Relaxed structures from a DFT study of interstitial H in amorphous In-Ga-Zn oxide (In:Ga:Zn = 4:1:1)

They can include metastable forms and reference structures, such as a clean host or a free molecule. Learned potentials proposed many of the starting structures, and made any amorphous part.

A periodic cell (Ga12HIn48O102Zn12, charge -1), relaxed in HSE06:
175
Lattice="13.1759 0 0 0 13.1759 0 0 0 13.1759" pbc="T T T"
O 1.524 6.673 0.098
O 2.696 1.461 0.336
In 8.091 10.436 0.321
O 3.953 11.079 0.363
In 10.829 12.509 0.443
In 7.47 7.113 0.526
O 1.217 9.335 0.538
O 9.08 5.747 0.587
O 6.214 8.865 0.552
O 5.11 0.637 0.758
O 12.068 4.758 0.892
O 12.072 7.303 0.937
O 9.013 8.725 0.853
O 1.316 12.493 0.922
In 11.015 9.078 1.025
O 12.009 10.921 0.979
O 7.989 1.2 1.143
O 11.045 1.355 1.142
O 0.831 2.836 1.243
O 6.518 11.463 1.245
Ga 0.588 10.91 1.439
O 4.326 3.349 1.497
O 3.737 6.448 1.643
O 9.25 11.751 1.601
In 3.295 12.857 1.561
In 6.118 2.205 1.883
Ga 2.59 2.63 1.905
In 2.073 7.748 1.861
In 5.087 10.026 1.996
Zn 9.365 1.924 2.33
In 12.178 2.968 2.264
Zn 7.42 12.769 2.334
Ga 12.309 6.051 2.379
In 8.845 5.135 2.563
O 7.31 6.617 2.646
O 7.435 3.526 2.754
O 10.227 3.568 2.842
O 3.342 9.084 2.764
In 4.278 5.035 2.961
O 3.024 1.199 3.097
O 0.709 6.846 3.068
O 11.039 9.462 3.122
O 4.143 11.697 3.129
O 0.935 10.653 3.216
O 10.654 6.324 3.291
O 2.473 3.905 3.357
O 6.307 0.835 3.539
In 9.603 10.911 3.475
O 12.689 4.595 3.634
O 9.361 0.737 3.858
O 12.224 1.712 3.905
O 5.815 9.042 3.853
Ga 7.148 7.741 4.048
Zn 2.661 10.644 4.142
O 7.785 11.6 4.057
O 8.545 8.955 4.349
Zn 4.016 8.199 4.443
O 11.188 11.895 4.356
In 1.353 5.424 4.463
In 10.369 7.972 4.474
Ga 11.014 0.515 4.63
O 5.247 4.255 4.556
Zn 10.783 4.56 4.551
In 12.627 10.413 4.591
In 4.621 13.146 4.611
O 3.495 6.294 4.708
In 2.528 2.321 4.836
In 7.17 3.59 4.815
O 8.811 4.967 4.845
In 7.847 0.288 5.228
O 12.225 8.481 5.267
In 6.802 10.357 5.376
O 2.774 9.196 5.606
O 1.078 1.122 5.69
O 6.807 7.04 5.75
O 3.099 11.968 5.664
O 4.242 1.721 5.776
In 12.755 2.544 5.765
O 1.365 3.765 5.839
O 6.122 12.406 5.941
O 7.748 2.129 6.077
O 11.234 1.219 6.334
O 11.682 4.275 6.276
In 4.797 5.311 6.323
O 1.057 6.335 6.391
O 0.128 11.203 6.367
O 10.078 7.227 6.528
O 5.355 9.684 6.613
In 8.359 5.815 6.722
In 12.35 7.247 6.835
O 9.037 12.663 6.797
O 6.671 4.505 6.906
In 1.538 12.74 6.853
Zn 3.702 10.562 6.981
In 2.323 7.835 7.072
O 7.946 9.623 7.187
O 10.418 10.044 7.352
Zn 1.688 4.676 7.524
O 4.4 6.98 7.516
Ga 4.057 2.104 7.578
In 6.263 8.125 7.566
O 3.72 3.959 7.725
Ga 9.42 8.524 7.749
Zn 12.225 10.433 7.704
Ga 8.855 11.181 7.83
Zn 5.868 12.78 7.806
In 7.477 2.881 7.997
O 9.291 4.466 8.035
Ga 11.129 4.532 7.997
In 10.328 0.64 8.102
O 2.745 1.056 8.233
O 0.269 8.485 8.16
O 5.735 1.548 8.317
O 8.027 7.137 8.42
O 11.982 6.099 8.478
O 4.288 11.818 8.507
O 2.969 9.171 8.586
O 1.327 11.921 8.723
O 7.135 11.68 8.901
O 2.173 6.301 9.032
O 12.182 0.737 9.065
O 8.905 1.756 9.057
O 1.244 3.827 9.217
O 9.832 11.847 9.342
O 11.393 3.425 9.417
Zn 5.46 10.634 9.445
O 5.68 8.675 9.535
In 1.247 9.9 9.511
In 3.86 7.524 9.64
O 9.768 8.564 9.634
O 12.381 10.652 9.729
In 0.28 6.766 9.768
In 2.939 12.866 9.848
In 13.163 2.393 9.894
O 7.319 3.745 10.008
In 3.107 4.308 9.987
In 9.415 3.631 10.157
Ga 8.728 7.119 10.214
Zn 5.824 1.459 10.252
In 13.054 12.524 10.315
O 4.495 5.771 10.577
In 8.264 12.206 10.614
O 4.644 3.032 10.728
O 1.311 0.855 10.818
In 10.722 10.019 10.756
O 9.687 5.687 10.884
O 1.053 8.35 10.977
H 4.639 10.549 11.033
O 1.899 11.228 11.067
O 4.479 0.278 11.189
In 6.137 4.593 11.396
O 7.195 0.564 11.466
O 12.695 6.085 11.625
O 7.614 7.641 11.554
In 5.938 8.877 11.645
O 6.97 10.859 11.725
O 3.879 8.177 11.818
O 9.459 2.593 11.991
O 12.891 2.835 11.959
O 12.126 0.104 12.131
O 2.607 4.394 12.126
O 11.589 8.74 12.142
O 9.677 11.33 12.088
In 2.739 9.884 12.32
Zn 11.2 2.055 12.49
Ga 7.898 1.87 12.6
In 4.33 2.174 12.578
Ga 0.12 7.826 12.558
In 5.536 12.229 12.581
In 10.817 5.967 12.686
In 3.726 6.163 12.747
O 6.41 2.933 12.825
In 0.771 1.059 12.89
In 0.656 4.591 12.857
O 5.855 5.878 12.947

A periodic cell (Ga12In48O102Zn12), relaxed in r2SCAN:
174
Lattice="13.1759 0 0 0 13.1759 0 0 0 13.1759" pbc="T T T"
O 1.52 6.677 0.118
In 7.988 10.46 0.121
O 2.655 1.477 0.358
O 3.939 11.122 0.382
In 10.745 12.56 0.396
O 6.25 8.895 0.637
O 1.1 9.33 0.617
O 9.075 5.76 0.657
In 7.596 7.234 0.668
O 5.08 0.729 0.785
O 12.035 4.769 0.922
O 1.286 12.488 0.912
O 12.041 7.318 0.955
In 10.996 9.117 1.041
O 11.948 10.989 0.987
O 11.021 1.396 1.118
O 8.967 8.9 1.053
O 7.935 1.264 1.16
O 0.825 2.909 1.243
O 6.515 11.531 1.18
O 4.302 3.413 1.487
Ga 0.512 10.953 1.514
O 9.186 11.784 1.524
O 3.799 6.483 1.612
In 3.271 12.889 1.588
Ga 2.564 2.672 1.924
In 2.08 7.75 1.898
In 6.058 2.215 1.966
In 5.101 10.074 2.015
Zn 9.326 1.967 2.315
In 12.157 2.981 2.253
Zn 7.451 12.785 2.309
Ga 12.282 6.057 2.411
In 8.821 5.122 2.643
O 7.264 6.59 2.714
O 7.401 3.528 2.814
O 3.335 9.123 2.753
O 10.215 3.559 2.902
In 4.3 5.086 2.99
O 3.052 1.248 3.105
O 0.683 6.857 3.081
O 11.053 9.453 3.153
O 4.126 11.717 3.173
O 10.632 6.318 3.328
O 0.923 10.715 3.275
O 2.483 3.95 3.365
In 9.578 10.9 3.384
O 6.321 0.823 3.592
O 12.676 4.585 3.676
O 9.353 0.725 3.788
O 12.309 1.654 3.823
O 5.807 9.044 3.87
O 7.76 11.582 4.019
Ga 7.11 7.722 4.117
Zn 2.653 10.667 4.209
O 11.167 11.899 4.3
O 8.509 8.937 4.428
Ga 11.027 0.524 4.531
In 1.356 5.443 4.473
In 10.354 7.98 4.513
Zn 4.025 8.253 4.463
O 5.206 4.215 4.597
Zn 10.769 4.563 4.604
In 12.591 10.413 4.638
O 3.51 6.337 4.706
In 4.651 13.114 4.688
In 2.62 2.363 4.862
In 7.144 3.541 4.888
O 8.798 4.936 4.91
In 7.884 0.259 5.213
O 12.229 8.45 5.306
In 6.83 10.34 5.405
O 2.732 9.206 5.577
O 1.139 1.144 5.684
In 12.806 2.578 5.668
O 4.321 1.723 5.817
O 1.409 3.782 5.847
O 6.756 6.995 5.816
O 3.158 11.942 5.801
O 6.175 12.38 6.013
O 7.827 2.086 6.135
O 11.2 1.345 6.198
O 11.732 4.324 6.297
In 4.814 5.348 6.347
O 1.049 6.324 6.414
O 0.084 11.229 6.413
O 10.043 7.179 6.556
O 5.331 9.64 6.591
O 9.159 12.635 6.711
In 8.334 5.779 6.795
In 12.312 7.173 6.858
In 1.513 12.755 6.88
O 6.656 4.447 6.961
In 2.283 7.874 7.049
Zn 3.779 10.593 7.161
O 7.938 9.634 7.279
O 10.445 10.013 7.28
Zn 1.671 4.699 7.526
Ga 4.086 2.106 7.614
O 4.383 6.998 7.564
In 6.248 8.14 7.642
Ga 9.426 8.516 7.742
Zn 12.257 10.317 7.737
O 3.716 3.961 7.759
Ga 8.971 11.194 7.806
Zn 5.912 12.754 7.87
In 10.454 0.649 7.965
In 7.506 2.807 8.047
Ga 11.139 4.468 8.013
O 9.283 4.349 8.066
O 0.23 8.479 8.177
O 2.804 1.012 8.262
O 5.759 1.523 8.363
O 11.924 6.06 8.536
O 8.012 7.118 8.504
O 2.954 9.218 8.551
O 1.378 11.895 8.747
O 4.509 11.707 8.776
O 12.344 0.767 8.853
O 7.38 11.82 8.902
O 2.146 6.338 9.054
O 8.939 1.512 9.163
O 1.207 3.889 9.224
O 10.066 11.907 9.26
O 11.363 3.339 9.433
In 3.806 7.59 9.641
O 9.903 8.545 9.575
O 5.67 8.704 9.643
In 1.259 9.892 9.565
Zn 5.923 10.679 9.652
In 0.239 6.772 9.795
O 12.409 10.621 9.773
In 0.026 2.39 9.885
In 2.983 12.827 9.885
O 7.332 3.638 10.047
In 3.101 4.344 9.959
In 9.426 3.663 10.208
In 13.009 12.546 10.224
Zn 5.762 1.498 10.296
Ga 8.812 7.198 10.263
In 8.553 12.818 10.356
O 4.462 5.826 10.584
O 4.651 3.098 10.724
In 10.654 10.094 10.747
O 1.291 0.823 10.82
O 9.65 5.689 10.932
O 1.025 8.353 11.03
O 2.06 11.187 11.07
O 4.429 0.367 11.248
In 6.143 4.66 11.36
O 7.146 0.608 11.525
O 6.452 10.712 11.587
O 12.671 6.094 11.663
O 7.96 7.972 11.681
O 3.811 8.249 11.83
In 5.937 8.52 11.759
O 12.037 0.125 12.046
O 9.431 2.577 12.001
O 12.892 2.843 11.955
O 9.462 11.451 11.952
O 2.632 4.364 12.144
O 11.508 8.783 12.154
Zn 11.194 2.096 12.477
In 2.652 9.89 12.478
Ga 7.825 1.967 12.642
In 4.263 2.31 12.614
Ga 0.073 7.842 12.597
In 5.526 12.333 12.6
In 10.8 5.977 12.728
In 3.677 6.196 12.727
O 5.955 6.271 12.678
In 0.739 1.041 12.883
O 6.387 3.098 12.854
In 0.655 4.592 12.89

A periodic cell (Ga12HIn48O102Zn12, charge +1), relaxed in r2SCAN:
175
Lattice="13.1759 0 0 0 13.1759 0 0 0 13.1759" pbc="T T T"
In 7.975 10.328 0.032
In 0.611 1.068 0.096
O 1.54 6.645 0.12
In 10.7 12.52 0.153
O 4.052 11.363 0.285
O 2.64 1.449 0.396
O 6.279 8.858 0.524
O 0.922 9.321 0.45
O 9.12 5.772 0.642
In 7.57 7.17 0.588
O 5.134 0.758 0.754
O 11.736 1.179 0.81
O 11.898 10.954 0.808
O 12.065 4.791 0.947
O 8.969 8.806 1.014
O 1.304 12.431 1.027
O 12.137 7.359 1.095
In 10.973 9.07 1.124
O 6.581 11.481 1.12
O 8.015 1.25 1.168
O 0.896 3 1.293
Ga 0.464 10.878 1.437
O 9.23 11.821 1.396
O 4.321 3.392 1.516
O 3.785 6.404 1.623
O 3.288 9.275 1.629
In 3.327 12.88 1.576
In 2.105 7.694 1.931
In 5.17 10.06 1.923
In 6.051 2.205 1.958
Ga 2.615 2.667 1.991
In 12.187 3.019 2.229
Zn 7.444 12.749 2.217
Ga 12.323 6.053 2.458
Zn 9.077 2.069 2.554
In 8.867 5.135 2.611
O 7.18 6.447 2.627
O 7.507 3.413 2.828
O 10.252 3.514 2.875
In 4.348 5.066 3.013
O 0.742 6.829 3.129
O 3.097 1.213 3.16
O 10.982 9.623 3.217
O 0.89 10.6 3.197
O 4.12 11.634 3.2
O 10.641 6.35 3.35
In 9.809 11.362 3.335
O 2.51 3.921 3.444
O 6.344 0.753 3.571
O 9.506 0.582 3.719
O 5.71 8.951 3.732
O 12.475 1.722 3.805
O 12.689 4.586 3.759
Ga 7.005 7.597 4.014
O 7.858 11.539 3.957
Zn 2.614 10.754 4.165
Ga 11.18 0.656 4.538
In 1.475 5.512 4.547
In 10.282 8.063 4.486
O 8.358 8.775 4.454
O 11.431 12.025 4.464
O 5.184 4.045 4.58
Zn 10.78 4.609 4.599
In 12.632 10.331 4.628
O 3.635 6.273 4.746
In 4.65 13.043 4.716
In 2.662 2.362 4.935
In 7.144 3.518 4.899
O 8.81 4.899 4.863
O 2.515 8.999 4.943
Zn 4.242 8.172 4.966
In 7.871 0.206 5.138
O 12.204 8.382 5.329
In 6.876 10.227 5.283
In 12.894 2.76 5.642
O 6.644 6.891 5.722
O 1.136 1.18 5.831
O 4.291 1.581 5.909
O 1.49 3.874 5.938
O 3.126 11.846 5.878
O 6.205 12.242 5.995
O 11.158 1.666 6.1
O 7.857 2.023 6.09
O 11.75 4.543 6.341
O 5.181 9.423 6.312
In 4.804 5.247 6.364
O 1.075 6.517 6.407
O 9.973 7.194 6.503
O 0.377 10.734 6.497
O 9.217 12.7 6.588
In 8.295 5.779 6.724
In 1.509 8.646 6.67
In 12.186 6.897 6.767
O 6.678 4.387 6.907
In 1.536 12.751 7.008
O 7.832 9.686 7.247
O 10.363 10.037 7.206
Zn 3.938 10.596 7.236
Zn 1.743 4.923 7.58
O 4.54 6.856 7.631
In 6.215 8.097 7.599
Ga 4.093 2.023 7.707
Ga 9.323 8.539 7.665
Ga 9.05 11.301 7.747
In 10.411 0.868 7.814
O 3.778 3.872 7.791
Zn 12.157 10.117 7.783
Zn 6.126 12.751 7.866
In 7.498 2.791 8.014
O 9.218 4.356 8.039
Ga 11.051 4.472 8.046
O 13.172 8.427 8.181
O 2.75 9.247 8.321
O 2.846 0.884 8.403
O 5.809 1.462 8.372
O 7.966 7.107 8.417
O 12.456 0.909 8.624
O 11.809 6.046 8.606
O 4.719 11.631 8.722
O 1.248 11.929 8.893
O 7.624 11.873 8.949
O 10.319 12.19 9.002
O 8.956 1.606 9.129
O 1.291 3.737 9.122
O 2.069 6.205 9.164
O 11.272 3.325 9.444
In 3.691 7.565 9.428
O 9.862 8.473 9.466
O 5.579 8.761 9.535
Zn 6.189 10.659 9.642
In 1.224 9.925 9.7
In 13.12 2.465 9.812
In 0.152 6.757 9.791
O 12.3 10.492 9.86
In 3.157 12.574 9.862
O 7.266 3.584 10.037
In 3.097 4.326 9.981
In 12.346 12.549 9.978
In 9.343 3.687 10.242
Ga 8.753 7.143 10.172
Zn 5.871 1.535 10.323
In 8.901 12.917 10.42
O 4.444 5.845 10.549
O 4.645 3.066 10.725
O 9.617 5.694 10.894
In 10.653 9.73 10.864
O 0.858 8.312 10.98
O 2.358 11.018 11.107
O 4.477 0.37 11.18
In 6.085 4.647 11.331
O 10.859 0.276 11.431
O 0.637 13.13 11.433
O 7.296 0.606 11.516
O 7.904 7.945 11.573
In 5.864 8.463 11.646
O 6.46 10.67 11.565
H 1.214 12.333 11.557
O 12.693 5.97 11.676
O 3.754 8.216 11.721
O 9.456 11.154 11.82
O 13.008 2.686 11.887
O 9.421 2.81 12.148
O 2.67 4.314 12.167
O 11.337 8.354 12.209
Zn 11.165 2.1 12.299
In 5.639 12.385 12.53
In 4.229 2.321 12.62
Ga 7.854 2.002 12.666
In 10.815 6.086 12.684
In 3.667 6.224 12.695
O 5.934 6.245 12.654
Ga 0.118 7.804 12.652
In 2.825 9.84 12.751
O 6.385 3.094 12.861
In 0.685 4.572 12.886

A periodic cell (Ga12HIn48O102Zn12, charge +1), relaxed in HSE06:
175
Lattice="13.1759 0 0 0 13.1759 0 0 0 13.1759" pbc="T T T"
In 7.969 10.325 0.017
In 0.608 1.072 0.102
O 1.541 6.675 0.109
In 10.713 12.512 0.171
O 4.041 11.359 0.297
O 2.639 1.451 0.383
O 0.94 9.36 0.421
O 6.284 8.849 0.512
O 9.147 5.798 0.633
In 7.575 7.167 0.566
O 5.134 0.742 0.763
O 11.742 1.17 0.819
O 11.899 10.95 0.822
O 12.089 4.82 0.947
O 8.977 8.813 0.966
O 12.152 7.393 1.098
In 10.967 9.077 1.126
O 6.584 11.463 1.116
O 1.296 12.45 1.053
O 8.003 1.259 1.171
O 0.895 2.997 1.289
Ga 0.471 10.885 1.436
O 9.239 11.831 1.402
O 4.328 3.358 1.538
O 3.77 6.346 1.615
O 3.315 9.231 1.598
In 3.316 12.875 1.579
In 2.13 7.666 1.915
In 5.171 10.047 1.917
In 6.063 2.194 1.966
Ga 2.612 2.653 1.986
In 12.209 3.054 2.248
Zn 7.442 12.74 2.215
Ga 12.335 6.085 2.453
Zn 9.08 2.079 2.559
In 8.887 5.146 2.593
O 7.24 6.481 2.613
O 7.516 3.419 2.825
O 10.261 3.533 2.844
In 4.314 5.035 3.027
O 3.047 1.196 3.148
O 0.775 6.827 3.123
O 10.964 9.628 3.216
O 0.887 10.593 3.198
O 4.114 11.636 3.197
O 10.647 6.373 3.343
In 9.807 11.365 3.332
O 2.501 3.893 3.457
O 6.34 0.741 3.565
O 9.502 0.602 3.737
O 12.689 4.626 3.742
O 5.722 8.953 3.726
O 12.446 1.772 3.841
Ga 7.024 7.609 4.006
O 7.874 11.544 3.975
Zn 2.611 10.752 4.176
O 11.43 12.031 4.437
Ga 11.175 0.658 4.544
In 1.46 5.494 4.549
In 10.282 8.069 4.484
O 8.369 8.787 4.461
O 5.228 4.084 4.575
Zn 10.794 4.627 4.586
In 12.628 10.341 4.619
In 4.661 13.032 4.714
O 3.624 6.251 4.753
In 2.598 2.314 4.921
In 7.17 3.544 4.891
O 8.822 4.915 4.856
Zn 4.258 8.154 4.974
O 2.547 9.01 4.988
In 7.872 0.214 5.142
O 12.189 8.402 5.325
In 6.894 10.228 5.289
In 12.871 2.731 5.705
O 6.668 6.908 5.714
O 1.105 1.149 5.852
O 4.249 1.574 5.875
O 1.46 3.848 5.929
O 3.141 11.842 5.88
O 6.209 12.246 5.987
O 11.165 1.615 6.134
O 7.827 2.033 6.08
O 11.735 4.511 6.343
O 5.213 9.417 6.313
In 4.81 5.232 6.362
O 1.06 6.513 6.396
O 9.984 7.207 6.507
O 0.38 10.736 6.477
O 9.192 12.706 6.608
In 8.301 5.792 6.713
In 1.51 8.64 6.675
In 12.192 6.927 6.767
O 6.692 4.401 6.9
In 1.567 12.73 7.008
O 7.843 9.692 7.247
O 10.364 10.049 7.241
Zn 3.951 10.574 7.23
Zn 1.741 4.894 7.577
O 4.561 6.848 7.617
In 6.227 8.091 7.596
Ga 4.094 2.019 7.678
Ga 9.329 8.546 7.673
In 10.391 0.857 7.838
O 3.777 3.865 7.772
Zn 12.17 10.136 7.778
Ga 9.042 11.304 7.759
Zn 6.131 12.748 7.867
In 7.498 2.806 8.007
O 9.209 4.381 8.039
Ga 11.036 4.5 8.045
O 13.174 8.436 8.167
O 2.744 9.227 8.328
O 2.883 0.851 8.38
O 5.81 1.473 8.358
O 7.978 7.119 8.406
O 11.847 6.051 8.585
O 12.413 0.937 8.697
O 4.726 11.618 8.716
O 1.261 11.928 8.887
O 7.622 11.869 8.963
O 10.305 12.203 9.02
O 8.944 1.621 9.125
O 1.316 3.688 9.12
O 2.063 6.191 9.163
In 3.7 7.538 9.405
O 11.255 3.376 9.459
O 9.851 8.483 9.481
O 5.578 8.74 9.53
Zn 6.186 10.646 9.646
In 1.232 9.939 9.702
In 13.081 2.51 9.835
In 0.162 6.769 9.79
In 3.174 12.561 9.849
O 12.304 10.514 9.864
O 7.257 3.612 10.028
In 3.084 4.318 9.997
In 12.327 12.562 10.009
In 9.326 3.703 10.246
Ga 8.751 7.142 10.167
Zn 5.857 1.531 10.313
In 8.893 12.911 10.432
O 4.436 5.83 10.538
O 4.62 3.056 10.752
O 9.628 5.704 10.888
In 10.667 9.73 10.862
O 0.839 8.329 10.963
O 2.375 11.019 11.099
O 4.487 0.347 11.177
In 6.062 4.633 11.333
O 10.834 0.257 11.461
O 7.296 0.601 11.513
O 0.608 13.103 11.466
O 7.872 7.912 11.559
In 5.856 8.453 11.642
O 6.444 10.663 11.572
H 1.206 12.327 11.565
O 12.698 5.981 11.669
O 3.759 8.207 11.716
O 9.453 11.131 11.815
O 12.992 2.688 11.899
O 9.405 2.8 12.132
O 2.639 4.358 12.158
O 11.348 8.364 12.21
Zn 11.149 2.088 12.322
In 5.624 12.367 12.539
In 4.253 2.28 12.634
O 5.923 6.225 12.649
Ga 7.847 1.992 12.664
In 10.829 6.109 12.671
In 3.666 6.224 12.687
Ga 0.126 7.834 12.651
In 2.839 9.834 12.739
O 6.373 3.075 12.849
In 0.678 4.59 12.886

A periodic cell (Ga12HIn48O102Zn12, charge +1), relaxed in r2SCAN:
175
Lattice="13.1759 0 0 0 13.1759 0 0 0 13.1759" pbc="T T T"
In 7.968 10.337 0.037
O 1.568 6.623 0.108
In 10.723 12.529 0.16
O 4.033 11.362 0.317
O 2.626 1.382 0.42
O 6.265 8.851 0.521
O 0.955 9.249 0.48
O 1.287 12.26 0.549
In 7.562 7.169 0.61
O 9.118 5.781 0.66
O 5.15 0.762 0.765
O 11.846 1.16 0.753
O 11.893 10.922 0.777
O 12.059 4.8 0.959
O 12.135 7.356 1.095
O 8.934 8.822 1.059
In 10.94 9.046 1.113
O 6.577 11.482 1.139
O 8.008 1.256 1.17
O 0.919 3.031 1.25
Ga 0.435 10.786 1.392
O 9.247 11.833 1.407
O 4.304 3.363 1.532
O 3.818 6.367 1.613
In 3.412 12.904 1.598
O 3.312 9.242 1.652
In 2.14 7.638 1.93
In 6.062 2.213 1.968
Ga 2.59 2.663 2.001
In 5.188 10.044 1.954
In 12.207 3.002 2.203
Zn 7.451 12.757 2.231
Ga 12.324 6.045 2.46
Zn 9.07 2.079 2.561
In 8.879 5.142 2.63
O 7.19 6.455 2.651
O 7.508 3.423 2.844
O 10.264 3.511 2.856
In 4.346 5.054 3.039
O 3.022 1.185 3.146
O 0.752 6.816 3.127
O 0.893 10.837 3.15
O 11.014 9.621 3.203
O 4.12 11.639 3.217
In 9.783 11.324 3.349
O 10.652 6.353 3.365
O 2.51 3.908 3.462
O 6.325 0.748 3.584
O 9.475 0.582 3.716
O 12.7 4.569 3.746
O 12.458 1.703 3.784
O 5.714 8.951 3.769
Ga 7.03 7.607 4.041
O 7.836 11.538 3.973
Zn 2.613 10.78 4.203
O 8.384 8.801 4.447
Ga 11.15 0.654 4.529
In 10.308 8.074 4.498
O 11.4 12.019 4.464
O 5.19 4.042 4.601
Zn 10.796 4.588 4.597
In 1.461 5.5 4.566
In 12.653 10.361 4.604
O 3.636 6.279 4.756
In 4.661 13.023 4.765
In 2.647 2.347 4.944
In 7.156 3.526 4.918
O 8.829 4.892 4.877
O 2.468 9.006 4.915
Zn 4.217 8.19 5.002
In 7.871 0.2 5.164
O 12.234 8.402 5.33
In 6.869 10.226 5.317
In 12.88 2.73 5.638
O 6.689 6.905 5.747
O 1.122 1.154 5.799
O 4.272 1.571 5.919
O 1.475 3.855 5.947
O 3.125 11.845 5.909
O 6.206 12.236 6.037
O 11.11 1.685 6.074
O 7.829 2.015 6.103
O 11.772 4.534 6.328
In 4.811 5.236 6.383
O 1.072 6.518 6.416
O 5.152 9.441 6.352
O 9.992 7.202 6.51
O 0.374 10.742 6.484
O 9.224 12.694 6.604
In 1.483 8.663 6.672
In 8.332 5.765 6.754
In 12.181 6.895 6.78
O 6.698 4.391 6.927
In 1.519 12.766 7.033
O 10.366 10.041 7.221
O 7.837 9.671 7.252
Zn 3.923 10.621 7.332
Zn 1.71 4.899 7.595
O 4.562 6.852 7.633
In 6.233 8.099 7.61
Ga 4.069 2.013 7.721
Ga 9.339 8.54 7.682
In 10.454 0.842 7.827
O 3.773 3.866 7.791
Zn 12.161 10.137 7.802
Ga 9.04 11.304 7.773
Zn 6.059 12.731 7.915
In 7.5 2.772 8.032
O 9.27 4.327 8.041
Ga 11.118 4.396 8.047
O 13.146 8.423 8.187
O 2.733 9.224 8.34
O 2.789 0.915 8.417
O 5.786 1.461 8.382
O 7.993 7.103 8.438
O 12.498 0.815 8.487
O 11.835 5.993 8.608
O 4.614 11.696 8.827
O 1.264 11.863 8.886
O 7.587 11.861 8.963
O 10.306 12.148 9.035
O 8.963 1.576 9.13
O 1.27 3.738 9.147
O 2.073 6.193 9.17
O 11.329 3.183 9.393
In 3.694 7.543 9.421
O 9.897 8.468 9.48
O 5.57 8.763 9.539
Zn 6.098 10.693 9.671
In 0.06 2.307 9.828
In 0.155 6.756 9.784
In 1.25 9.915 9.759
O 12.331 10.516 9.895
O 7.311 3.592 10.034
In 3.094 4.302 9.976
In 12.481 12.569 9.989
In 2.917 12.715 10.037
In 9.4 3.65 10.214
Ga 8.797 7.129 10.187
Zn 5.822 1.484 10.325
In 8.903 12.909 10.418
O 4.447 5.819 10.548
O 4.658 3.055 10.72
O 9.646 5.662 10.897
In 10.653 9.775 10.858
O 0.855 0.552 10.987
O 0.881 8.291 10.994
O 4.421 0.394 11.248
In 6.107 4.629 11.312
O 2.259 11.032 11.251
O 10.953 0.252 11.43
O 7.272 0.585 11.514
O 7.939 7.938 11.585
In 5.897 8.432 11.631
O 6.438 10.66 11.584
O 12.685 6.035 11.693
O 3.784 8.176 11.717
O 9.441 11.177 11.839
O 12.899 2.903 11.879
O 9.402 2.77 12.128
O 2.687 4.262 12.181
O 11.319 8.387 12.214
Zn 11.156 2.111 12.28
In 5.626 12.376 12.534
In 4.211 2.335 12.631
O 5.957 6.233 12.636
Ga 0.105 7.781 12.649
Ga 7.829 1.99 12.657
In 10.808 6.067 12.694
In 3.696 6.178 12.685
In 2.885 9.757 12.767
H 1.586 11.976 12.824
O 6.372 3.092 12.87
In 0.68 4.619 12.875
In 0.642 1.25 12.998
